Relaxed structures from a DFT study of randomly placed Ta vacancies in TaN (P-6m2); 5.9 per 100 lattice sites, or 12% of the Ta sites

They can include metastable forms, forms that only their symmetry keeps from distorting, and reference structures, such as a clean host or a free molecule. Many lattices were held, and may come from another functional. Learned potentials proposed many of the starting structures, and made any amorphous part.

A periodic cell (102 N and 90 Ta atoms), relaxed in PBEsol with the lattice free:
192
Lattice="8.775 0.016 -8.419 5.8579 10.1543 5.6022 7.3121 -7.6265 8.4326" pbc="T T T"
Ta 8.751 -0.006 -5.593
Ta 10.238 2.55 -5.578
Ta 11.681 5.058 -5.585
N 11.757 -1.703 -4.26
N 8.595 -1.543 -4.202
N 10.179 0.901 -4.247
N 7.325 0.896 -4.148
N 8.771 3.389 -4.142
N 11.616 3.435 -4.141
Ta 13.042 -2.464 -3.043
Ta 13.271 2.497 -3.022
Ta 2.94 -0.021 -2.75
Ta 5.862 0.026 -2.767
Ta 8.831 -0.006 -2.79
Ta 8.782 5.09 -2.75
Ta 11.727 5.115 -2.777
Ta 13.134 7.638 -2.797
Ta 10.247 2.547 -2.734
Ta 7.325 2.554 -2.614
N 13.129 -4.245 -1.494
N 14.628 -1.683 -1.454
N 14.529 8.514 -1.461
N 5.856 -1.694 -1.356
N 11.8 -1.743 -1.433
N 8.717 -1.626 -1.381
N 7.354 0.766 -1.428
N 13.263 0.923 -1.439
N 14.662 3.298 -1.423
N 8.902 3.444 -1.361
N 11.744 3.41 -1.415
N 10.248 5.946 -1.37
N 11.681 8.494 -1.392
N 4.407 0.888 -1.328
N 10.144 0.962 -1.306
N 5.752 3.435 -1.344
N 13.083 6.022 -1.345
Ta 14.871 5.191 -0.3
Ta 10.268 -2.562 -0.197
Ta 11.721 -0.015 -0.19
Ta 11.68 -5.097 -0.074
Ta 13.163 -2.558 -0.074
Ta 13.215 2.558 -0.063
Ta 14.605 -5.077 -0.01
Ta 7.352 -2.552 -0.016
Ta 16.076 -2.544 0
Ta 5.931 0.012 0.026
Ta 8.774 -0.004 -0.003
Ta 14.633 0.004 -0.034
Ta 16.123 2.536 -0.041
Ta 11.737 5.133 0.042
Ta 10.238 7.652 0.043
Ta 13.179 7.672 0.011
Ta 2.95 0.036 0.078
Ta 5.839 5.038 0.091
Ta 8.807 5.051 0.076
Ta 4.414 2.573 0.217
Ta 10.254 2.591 0.188
N 10.242 -4.237 1.343
N 11.712 -1.705 1.32
N 2.902 -1.605 1.335
N 10.27 0.735 1.325
N 13.141 0.837 1.348
N 16.029 5.637 1.268
N 14.606 -6.747 1.431
N 7.398 -4.168 1.442
N 13.152 -4.24 1.397
N 16.074 -4.241 1.441
N 5.962 -1.651 1.367
N 8.812 -1.713 1.361
N 14.614 -1.704 1.398
N 17.541 -1.709 1.435
N 4.458 0.732 1.415
N 16.078 0.815 1.402
N 17.575 3.241 1.395
N 14.634 3.324 1.359
N 2.832 3.412 1.407
N 11.833 3.482 1.365
N 7.311 5.812 1.416
N 13.169 5.984 1.401
N 8.862 8.531 1.424
N 11.695 8.489 1.43
N 1.448 0.841 1.462
N 7.345 0.77 1.466
N 5.835 3.518 1.522
N 8.798 3.471 1.457
N 10.255 5.951 1.486
Ta 17.522 5.045 2.548
Ta 7.311 2.64 2.637
Ta 14.687 5.061 2.69
Ta 13.152 -7.587 2.844
Ta 8.768 -5.063 2.791
Ta 11.697 -5.075 2.812
Ta 10.261 -2.553 2.752
Ta 7.324 -2.513 2.794
Ta 13.162 -2.548 2.801
Ta 16.071 -2.548 2.843
Ta 5.879 -0.034 2.798
Ta 8.842 -0.024 2.792
Ta 11.67 -0.016 2.758
Ta 14.6 -0.012 2.805
Ta 17.531 -0.018 2.82
Ta 16.084 2.502 2.78
Ta 19.008 2.521 2.765
Ta 13.116 2.563 2.776
Ta 13.21 7.693 2.787
Ta 14.618 -5.071 2.867
Ta 8.741 5.078 2.909
Ta 10.228 7.674 2.883
Ta 5.925 5.089 3.022
Ta 11.75 5.086 2.961
Ta 2.965 -0.238 3.06
N 11.863 3.482 4.144
N 16.095 5.782 4.144
N 13.308 6.016 4.091
N 7.292 -4.227 4.173
N 10.243 -4.239 4.217
N 8.795 -1.717 4.195
N 11.722 -1.71 4.202
N 14.614 -1.689 4.249
N 17.541 -1.699 4.248
N 5.955 -1.632 4.24
N 10.266 0.619 4.187
N 4.515 0.803 4.168
N 16.051 0.832 4.231
N 18.988 0.844 4.22
N 7.371 0.864 4.165
N 13.14 0.857 4.206
N 5.95 3.368 4.194
N 14.607 3.364 4.178
N 17.539 3.366 4.165
N 20.466 3.392 4.19
N 8.571 3.528 4.22
N 4.299 5.974 4.191
N 7.436 6.015 4.159
N 10.12 6.018 4.195
N 11.689 -6.748 4.257
N 13.167 -4.238 4.275
N 5.75 8.499 4.262
N 8.9 8.552 4.33
Ta 7.343 2.564 5.546
Ta 14.603 5.076 5.549
Ta 5.833 -5.09 5.564
Ta 8.771 -5.099 5.623
Ta 10.246 -2.554 5.62
Ta 7.32 -2.542 5.599
Ta 5.875 0.012 5.589
Ta 8.86 -0.009 5.592
Ta 11.683 0.004 5.613
Ta 17.522 0.007 5.649
Ta 16.043 2.538 5.608
Ta 18.987 2.548 5.606
Ta 21.914 2.541 5.629
Ta 12.953 2.658 5.59
Ta 7.355 7.614 5.584
Ta 11.699 -5.07 5.691
Ta 13.154 -2.544 5.671
Ta 14.588 0.012 5.672
Ta 8.84 5.084 5.762
Ta 10.232 7.615 5.806
N 7.279 5.904 6.737
N 10.303 5.872 6.881
N 8.77 -6.791 7.04
N 7.301 -4.247 7.01
N 8.778 -1.72 7.016
N 11.699 -1.707 7.048
N 7.346 0.834 6.988
N 8.681 3.321 6.977
N 14.59 3.394 7.004
N 17.529 3.392 7.009
N 10.232 -4.252 7.067
N 14.623 -1.695 7.114
N 10.253 0.729 7.064
N 13.152 0.836 7.067
N 16.051 0.843 7.073
N 11.729 3.379 7.101
Ta 11.574 5.176 8.223
Ta 10.196 2.518 8.255
Ta 8.777 -0.04 8.418
Ta 11.689 -0.021 8.444
Ta 13.125 2.542 8.427
Ta 16.09 2.542 8.445
Ta 8.759 -5.083 8.453
Ta 10.226 -2.568 8.454
Ta 14.619 -0.019 8.615
N 10.226 0.813 9.818
N 13.064 0.884 9.822
N 11.666 3.382 9.769
N 14.62 3.371 9.84
N 10.319 5.864 9.825
N 11.712 -1.712 9.91
Ta 13.148 2.477 11.232
Ta 11.695 0.001 11.252

A periodic cell (102 N and 90 Ta atoms), relaxed in PBEsol with the lattice free:
192
Lattice="5.8576 -10.1321 2.7915 5.8729 -0.0111 -11.2358 10.2477 7.6051 5.6101" pbc="T T T"
Ta 5.879 -0.022 -11.227
N 7.341 0.819 -9.805
Ta 10.226 -7.624 -8.457
Ta 10.306 -2.548 -8.374
Ta 5.857 -0.024 -8.414
Ta 10.291 2.521 -8.359
Ta 8.8 -0.022 -8.35
Ta 7.304 -2.583 -8.245
N 8.8 -6.999 -7.054
N 13.212 -4.346 -7.063
N 7.178 -4.208 -7.06
N 5.769 -1.65 -7.055
N 11.708 -6.744 -7.019
N 10.598 -4.084 -6.966
N 8.88 -1.673 -6.992
N 11.678 -1.631 -7.024
N 7.337 0.808 -6.964
N 13.224 0.839 -6.99
N 10.248 0.838 -6.935
N 11.718 3.21 -6.915
Ta 16.106 -2.539 -5.673
Ta 14.709 -0.036 -5.652
Ta 10.228 -7.625 -5.644
Ta 13.187 -7.619 -5.617
Ta 14.652 -5.037 -5.643
Ta 10.231 -2.529 -5.61
Ta 11.72 -0.077 -5.562
Ta 5.838 -0.027 -5.603
Ta 16.173 2.589 -5.62
Ta 14.674 5.066 -5.623
Ta 11.779 -5.031 -5.508
Ta 10.253 2.504 -5.459
Ta 13.199 2.506 -5.484
Ta 8.821 -0.06 -5.425
N 11.693 -6.85 -4.283
N 13.269 -4.236 -4.298
N 17.577 -1.711 -4.289
N 19.051 0.601 -4.267
N 13.181 0.701 -4.254
N 16.142 0.858 -4.253
N 8.641 3.437 -4.276
N 14.721 3.408 -4.26
N 11.726 3.474 -4.338
N 10.245 -9.306 -4.231
N 8.826 -6.871 -4.197
N 14.652 -6.756 -4.206
N 16.013 -4.171 -4.231
N 19.126 -4.185 -4.228
N 10.345 -4.116 -4.203
N 8.862 -1.759 -4.219
N 5.785 -1.612 -4.158
N 14.743 -1.63 -4.225
N 4.375 0.844 -4.201
N 10.347 0.808 -4.234
N 7.248 0.872 -4.232
N 17.389 3.504 -4.165
N 13.151 5.869 -4.249
N 16.12 5.91 -4.193
N 7.255 -4.266 -4.065
N 11.599 -1.619 -4.12
Ta 17.57 -5.086 -3.006
Ta 8.832 -5.027 -2.968
Ta 13.201 -2.526 -3.001
Ta 14.584 -5.026 -2.859
Ta 10.212 -2.565 -2.851
Ta 19.054 -2.554 -2.856
Ta 7.384 -2.518 -2.938
Ta 16.108 -2.526 -2.863
Ta 17.638 0.007 -2.853
Ta 11.711 4.844 -2.86
Ta 7.342 -7.625 -2.831
Ta 10.273 -7.62 -2.826
Ta 13.109 -7.617 -2.817
Ta 4.393 -2.509 -2.792
Ta 2.914 -0.001 -2.795
Ta 5.853 0.028 -2.788
Ta 14.617 0.041 -2.847
Ta 7.35 2.497 -2.809
Ta 16.121 2.62 -2.798
Ta 14.632 5.03 -2.804
Ta 11.649 0.118 -2.654
Ta 5.876 -5.051 -2.645
N 11.721 -1.798 -1.565
N 16.116 -4.257 -1.467
N 4.382 -4.157 -1.453
N 7.439 -4.149 -1.504
N 14.646 -1.663 -1.47
N 13.275 0.84 -1.462
N 5.857 -6.861 -1.448
N 11.714 -6.864 -1.359
N 8.786 -6.73 -1.443
N 10.173 -4.209 -1.392
N 13.256 -4.144 -1.429
N 8.784 -1.779 -1.383
N 2.926 -1.708 -1.385
N 5.886 -1.695 -1.418
N 17.561 -1.705 -1.441
N 20.515 -1.716 -1.432
N 4.377 0.831 -1.382
N 7.223 0.881 -1.353
N 16.143 0.862 -1.418
N 8.68 3.422 -1.375
N 11.746 3.41 -1.356
N 13.168 5.872 -1.425
N 10.316 0.822 -1.339
N 14.763 3.436 -1.301
Ta 8.816 0.044 -0.179
Ta 10.225 2.512 -0.175
Ta 11.712 -5.07 -0.144
Ta 14.628 -5.097 -0.057
Ta 10.266 -2.551 -0.056
Ta 16.108 -2.557 -0.058
Ta 13.152 -2.511 -0.095
Ta 13.242 2.545 -0.125
Ta 7.262 -7.583 -0.016
Ta 10.24 -7.598 -0.008
Ta 8.742 -5.012 -0.046
Ta 4.407 -2.756 0.045
Ta 7.335 -2.555 -0.006
Ta 19.023 -2.574 -0.042
Ta 2.926 -0.037 0.037
Ta 5.839 -0.025 0.025
Ta 17.628 0.002 -0.037
Ta 14.634 0.06 -0.046
Ta 4.38 2.521 0.024
Ta 7.278 2.535 0.011
Ta 16.281 2.63 0.035
Ta 11.715 5.05 -0.015
Ta 14.686 5.103 0.018
Ta 13.175 7.585 -0.01
N 16.112 -4.256 1.34
N 13.16 -4.225 1.334
N 8.795 -1.66 1.347
N 14.643 -1.678 1.321
N 7.326 -9.292 1.393
N 5.834 -6.853 1.427
N 8.754 -6.749 1.376
N 11.705 -6.734 1.38
N 10.269 -4.243 1.352
N 11.724 -1.781 1.357
N 17.568 -1.706 1.356
N 7.312 0.852 1.4
N 10.142 0.933 1.363
N 16.153 0.872 1.394
N 13.291 0.967 1.395
N 5.83 3.283 1.409
N 8.748 3.397 1.398
N 11.73 3.354 1.351
N 14.673 3.393 1.424
N 10.24 5.906 1.394
N 13.17 5.91 1.398
N 4.576 -4.095 1.498
N 7.43 -4.135 1.471
N 2.927 -1.715 1.474
N 5.883 -1.684 1.452
N 4.373 0.834 1.451
Ta 11.734 0.017 2.579
Ta 5.86 -5.028 2.715
Ta 13.188 -2.538 2.74
Ta 8.807 0.042 2.747
Ta 7.304 -7.614 2.806
Ta 8.791 -5.064 2.793
Ta 14.626 -5.051 2.763
Ta 10.27 -2.521 2.753
Ta 16.108 -2.543 2.76
Ta 5.858 0.015 2.848
Ta 14.658 0.003 2.758
Ta 7.262 2.545 2.849
Ta 10.215 2.568 2.755
Ta 8.743 5.102 2.793
Ta 11.694 5.069 2.803
Ta 11.707 -5.064 2.886
Ta 7.362 -2.514 2.948
Ta 13.189 2.558 2.893
N 13.25 -4.164 4.135
N 11.725 -1.683 4.15
N 8.916 -1.607 4.141
N 13.17 0.732 4.089
N 8.795 -6.766 4.228
N 10.167 -4.154 4.158
N 14.642 -1.675 4.183
N 17.57 -1.688 4.193
N 10.283 0.868 4.152
N 8.762 3.376 4.218
N 11.621 3.439 4.165
N 10.253 5.912 4.208
Ta 11.777 0.003 5.533
Ta 13.189 -2.561 5.561
Ta 16.099 -2.527 5.587
Ta 14.63 0.053 5.579
Ta 11.731 5.036 5.664
N 14.645 -1.684 6.972

A periodic cell (102 N and 90 Ta atoms), relaxed in PBEsol with the lattice free:
192
Lattice="-7.3169 7.6027 5.5998 -10.2592 -7.6084 -2.8121 1.4734 -7.6077 11.2187" pbc="T T T"
N -8.876 -6.694 -1.446
Ta -11.705 -5.139 -0.156
Ta -5.847 -5.087 -0.182
Ta -4.405 -2.539 -0.055
Ta -10.259 -7.587 -0.017
Ta -8.809 -5.108 -0.004
Ta -7.32 -2.539 -0.011
Ta -0.022 0.009 0.015
Ta -10.244 -2.564 0.152
N -10.257 -9.32 1.341
N -10.273 -4.35 1.329
N -4.519 -4.154 1.306
N -11.643 -6.715 1.39
N -8.855 -6.717 1.441
N -13.145 -4.254 1.352
N -7.34 -4.234 1.378
N -2.937 -1.819 1.355
N -14.642 -1.671 1.425
N -8.728 -1.74 1.351
N -11.801 -1.644 1.37
N -5.863 -1.648 1.42
N -1.388 0.731 1.445
N -4.494 0.923 1.368
Ta -7.31 -7.584 2.649
Ta -5.855 -5.002 2.742
Ta -8.761 -10.151 2.793
Ta -10.251 -7.59 2.784
Ta -11.656 -5.073 2.765
Ta -8.827 -5.058 2.821
Ta -1.474 -2.826 2.786
Ta -13.137 -2.502 2.801
Ta -4.39 -2.526 2.764
Ta -7.477 -2.435 2.803
Ta -11.697 -0.026 2.814
Ta -6.062 0.158 2.798
Ta -4.438 2.535 2.788
Ta -14.583 0.027 2.953
N -5.851 -6.747 4.14
N -5.864 -1.659 4.15
N -13.041 0.824 4.136
N -10.25 -9.324 4.205
N -7.32 -9.273 4.173
N -11.738 -6.777 4.156
N -8.769 -6.763 4.191
N -13.141 -4.223 4.188
N -7.35 -4.231 4.201
N -4.491 -4.165 4.175
N -14.629 -1.762 4.161
N -2.914 -1.822 4.182
N -10.327 0.903 4.229
N -4.491 0.903 4.195
N -11.608 3.42 4.198
N -5.754 3.431 4.241
N -10.232 -4.368 4.279
N -1.419 -4.21 4.269
N -8.737 -1.767 4.266
N -11.796 -1.638 4.25
N -7.261 0.852 4.274
N -8.871 3.391 4.259
Ta -8.769 -0.047 5.444
Ta -2.921 -0.001 5.418
Ta -2.935 -5.084 5.452
Ta -10.26 -2.567 5.511
Ta -8.767 -10.188 5.614
Ta -5.851 -10.103 5.603
Ta -10.246 -7.645 5.6
Ta -7.328 -7.615 5.584
Ta -4.414 -7.646 5.592
Ta -14.664 -5.051 5.591
Ta -11.714 -5.086 5.614
Ta -5.866 -5.059 5.584
Ta -16.056 -2.601 5.594
Ta -7.309 -2.555 5.611
Ta -1.472 -2.552 5.58
Ta -13.215 -2.545 5.598
Ta -4.399 -2.544 5.568
Ta -11.736 0.023 5.594
Ta -5.854 0.001 5.586
Ta -7.293 2.545 5.596
Ta -4.358 2.554 5.588
Ta -8.783 5.05 5.589
Ta -5.81 5.07 5.608
Ta -10.258 2.549 5.705
Ta -8.799 -5.102 5.756
N -1.583 -4.199 6.913
N -10.203 0.718 6.919
N -7.345 0.742 6.918
N -8.753 3.405 6.91
N -8.62 -11.722 7.039
N -10.259 -9.326 7.018
N -7.326 -9.272 7.028
N -4.473 -9.252 7.034
N -8.788 -6.883 6.984
N -11.705 -6.772 7.019
N -2.912 -6.772 6.98
N -5.88 -6.748 7.024
N -16.036 -4.201 7.043
N -13.168 -4.242 7.003
N -10.336 -4.153 6.996
N -7.237 -4.195 6.997
N -4.39 -4.25 6.981
N -14.638 -1.775 7.011
N -11.701 -1.692 6.995
N -8.798 -1.715 7.012
N -5.852 -1.682 7.013
N -2.93 -1.667 6.966
N -4.382 0.852 6.986
N -13.05 0.952 7.006
N -5.764 3.42 6.96
N -7.307 5.895 7.048
Ta -7.322 -12.58 8.422
Ta -11.72 -10.192 8.396
Ta -5.869 -10.14 8.414
Ta -13.165 -7.596 8.416
Ta -10.212 -7.621 8.434
Ta -4.401 -7.598 8.409
Ta -14.627 -5.06 8.416
Ta -5.893 -5.04 8.437
Ta -2.905 -5.041 8.369
Ta -1.485 -2.579 8.388
Ta -13.165 -2.534 8.395
Ta -7.296 -2.549 8.403
Ta -4.389 -2.533 8.389
Ta -11.647 0.018 8.379
Ta -8.765 0.04 8.36
Ta -5.908 0.029 8.389
Ta -2.934 0.005 8.37
Ta -8.77 -10.167 8.453
Ta -7.369 -7.594 8.462
Ta -1.405 -7.609 8.45
Ta -11.658 -5.056 8.458
Ta -10.254 -2.569 8.526
N -11.776 -1.631 9.746
N -8.688 -1.647 9.729
N -5.941 -11.802 9.834
N -13.177 -9.277 9.819
N -10.25 -9.325 9.833
N -4.375 -9.31 9.754
N -14.65 -6.753 9.835
N -11.721 -6.757 9.849
N -5.879 -6.739 9.849
N -2.89 -6.748 9.819
N -16.03 -4.188 9.767
N -13.154 -4.231 9.848
N -4.401 -4.241 9.81
N -1.657 -4.109 9.776
N -5.837 -1.676 9.792
N -2.911 -1.66 9.798
N -10.228 0.688 9.844
N -4.393 0.855 9.792
N -8.711 -11.773 9.901
N -7.319 -9.281 9.859
N -0.013 -7.024 9.89
N -8.767 -6.885 9.901
N -10.364 -4.268 9.878
N -7.224 -4.168 9.876
N -7.327 0.771 9.857
Ta -8.836 -5.058 11.075
Ta -11.731 -10.152 11.216
Ta -10.268 -7.623 11.24
Ta -4.375 -7.59 11.209
Ta -14.658 -5.023 11.232
Ta -2.902 -5.032 11.203
Ta -7.311 -2.517 11.209
Ta -4.364 -2.52 11.21
Ta -8.749 -0.081 11.209
Ta -5.86 -0.008 11.218
Ta -7.311 2.525 11.222
Ta -13.189 -7.601 11.26
Ta -5.842 -5.042 11.345
Ta -7.31 -7.625 11.377
Ta -1.413 -7.628 11.382
Ta -11.682 -5.049 11.394
N -7.434 -4.19 12.539
N -11.728 -6.863 12.634
N -5.795 -6.769 12.56
N -8.871 -6.694 12.582
N -10.119 -4.33 12.641
N -13.224 -4.165 12.59
N -4.3 -4.172 12.585
N -5.839 -1.701 12.63
N -7.322 0.754 12.575
N -14.631 -6.739 12.664
N -1.539 -4.213 12.655
N -8.702 -1.659 12.677
Ta -10.223 -2.601 13.856
Ta -8.728 -5.081 14.004
Ta -7.317 -2.585 14.016
Ta -4.369 -2.571 14.029
Ta -5.889 0.002 14.047
N -8.796 -1.706 15.384
N -5.817 -1.714 15.401
